Relaxed surfaces of ScZn2Ge2 (P-3m1)

Miller indices refer to the conventional cell with roughly a = 4.0 Å, c = 6.5 Å. A slab's termination, or an adsorbate's site, needn't be the most stable one. Unless it was free, the lattice is the bulk crystal's, which may come from another functional.

A (0001) slab (4 Ge, 2 Sc and 4 Zn atoms), relaxed in r2SCAN:
10
Lattice="4.0795 0 0 -2.0398 3.533 0 0 0 25.9673" pbc="T T F"
Zn 0 2.355 7.872
Ge 2.04 1.178 8.186
Sc 0 0 9.753
Ge 0 2.355 11.303
Zn 2.04 1.178 12.044
Zn 0 2.355 13.923
Ge 2.04 1.178 14.664
Sc 0 0 16.214
Ge 0 2.355 17.781
Zn 2.04 1.178 18.095

A (0001) slab with H added as an adsorbate (12 Ge, 1 H, 6 Sc and 12 Zn atoms), relaxed in r2SCAN with the first 15 atoms held:
31
Lattice="0 7.066 0 -6.1193 3.533 0 0 0 25.9673" pbc="T T F"
Zn -4.08 2.355 6.622
Zn 0 2.355 6.622
Zn -2.04 5.888 6.622
Ge -2.04 1.178 6.936
Ge -4.08 4.711 6.936
Ge 0 4.711 6.936
Sc 0 0 8.503
Sc -2.04 3.533 8.503
Sc -4.08 7.066 8.503
Ge -4.08 2.355 10.053
Ge 0 2.355 10.053
Ge -2.04 5.888 10.053
Zn -2.04 1.178 10.794
Zn -4.08 4.711 10.794
Zn 0 4.711 10.794
Zn -4.08 2.355 12.654
Zn 0 2.355 12.691
Zn -2.04 5.888 12.654
Ge -4.076 4.709 13.428
Ge 0 4.715 13.428
Ge -2.043 8.242 13.428
Sc -2.045 3.536 14.906
Sc -4.074 7.069 14.906
Sc 0 7.06 14.906
Zn -4.062 4.701 16.535
Zn 0 4.731 16.535
Zn -2.057 8.234 16.535
Ge -4.08 2.355 16.557
Ge -2.04 5.888 16.557
Ge 0 2.355 16.788
H 0 2.355 18.331

A (0001) slab with Cl added as an adsorbate (1 Cl, 12 Ge, 6 Sc and 12 Zn atoms), relaxed in r2SCAN with the first 15 atoms held:
31
Lattice="0 7.066 0 -6.1193 3.533 0 0 0 25.9673" pbc="T T F"
Zn -4.08 2.355 6.622
Zn 0 2.355 6.622
Zn -2.04 5.888 6.622
Ge -2.04 1.178 6.936
Ge -4.08 4.711 6.936
Ge 0 4.711 6.936
Sc 0 0 8.503
Sc -2.04 3.533 8.503
Sc -4.08 7.066 8.503
Ge -4.08 2.355 10.053
Ge 0 2.355 10.053
Ge -2.04 5.888 10.053
Zn -2.04 1.178 10.794
Zn -4.08 4.711 10.794
Zn 0 4.711 10.794
Zn -0.045 2.381 12.706
Zn -2.063 5.926 12.658
Zn -4.124 9.423 12.658
Ge -2.069 1.216 13.442
Ge -4.117 4.732 13.359
Ge -0.048 4.717 13.442
Sc -6.109 3.531 14.914
Sc -4.072 7.058 14.914
Sc -2.209 3.631 14.964
Ge -6.1 5.877 16.482
Zn -2.087 1.21 16.613
Zn -0.051 4.735 16.613
Ge -2.085 5.926 16.553
Ge -4.135 9.441 16.553
Zn -3.983 4.655 17.227
Cl -5.521 5.543 18.79

A (0001) slab with Cl added as an adsorbate (1 Cl, 12 Ge, 6 Sc and 12 Zn atoms), relaxed in r2SCAN with the first 15 atoms held:
31
Lattice="0 7.066 0 -6.1193 3.533 0 0 0 25.9673" pbc="T T F"
Zn -4.08 2.355 6.622
Zn 0 2.355 6.622
Zn -2.04 5.888 6.622
Ge -2.04 1.178 6.936
Ge -4.08 4.711 6.936
Ge 0 4.711 6.936
Sc 0 0 8.503
Sc -2.04 3.533 8.503
Sc -4.08 7.066 8.503
Ge -4.08 2.355 10.053
Ge 0 2.355 10.053
Ge -2.04 5.888 10.053
Zn -2.04 1.178 10.794
Zn -4.08 4.711 10.794
Zn 0 4.711 10.794
Zn -4.078 2.356 12.652
Zn -6.117 5.89 12.695
Zn -2.038 5.889 12.652
Ge -2.039 1.178 13.431
Ge -4.077 4.711 13.431
Ge -6.118 8.246 13.431
Sc -2.053 3.542 14.909
Sc -4.063 7.075 14.91
Sc -6.118 10.582 14.909
Zn -4.058 4.7 16.544
Zn -2.059 8.233 16.545
Zn -6.118 8.268 16.544
Ge -4.078 2.356 16.559
Ge -2.038 5.889 16.559
Ge -6.118 5.889 16.737
Cl -6.113 5.892 18.957

A (0001) slab (12 Ge, 6 Sc and 12 Zn atoms), relaxed in r2SCAN with the first 15 atoms held:
30
Lattice="0 7.066 0 -6.1193 3.533 0 0 0 25.9673" pbc="T T F"
Zn -4.08 2.355 6.622
Zn 0 2.355 6.622
Zn -2.04 5.888 6.622
Ge -2.04 1.178 6.936
Ge -4.08 4.711 6.936
Ge 0 4.711 6.936
Sc 0 0 8.503
Sc -2.04 3.533 8.503
Sc -4.08 7.066 8.503
Ge -4.08 2.355 10.053
Ge 0 2.355 10.053
Ge -2.04 5.888 10.053
Zn -2.04 1.178 10.794
Zn -4.08 4.711 10.794
Zn 0 4.711 10.794
Zn -4.09 2.361 12.675
Zn -0.01 2.361 12.677
Zn -2.05 5.894 12.675
Ge -2.05 1.183 13.412
Ge -4.089 4.716 13.414
Ge -0.01 4.717 13.412
Sc -0.009 0.005 14.961
Sc -2.048 3.538 14.96
Sc -4.089 7.072 14.961
Ge -4.089 2.36 16.538
Ge -0.009 2.361 16.539
Ge -2.049 5.894 16.538
Zn -2.049 1.183 16.844
Zn -4.088 4.716 16.841
Zn -0.009 4.716 16.844
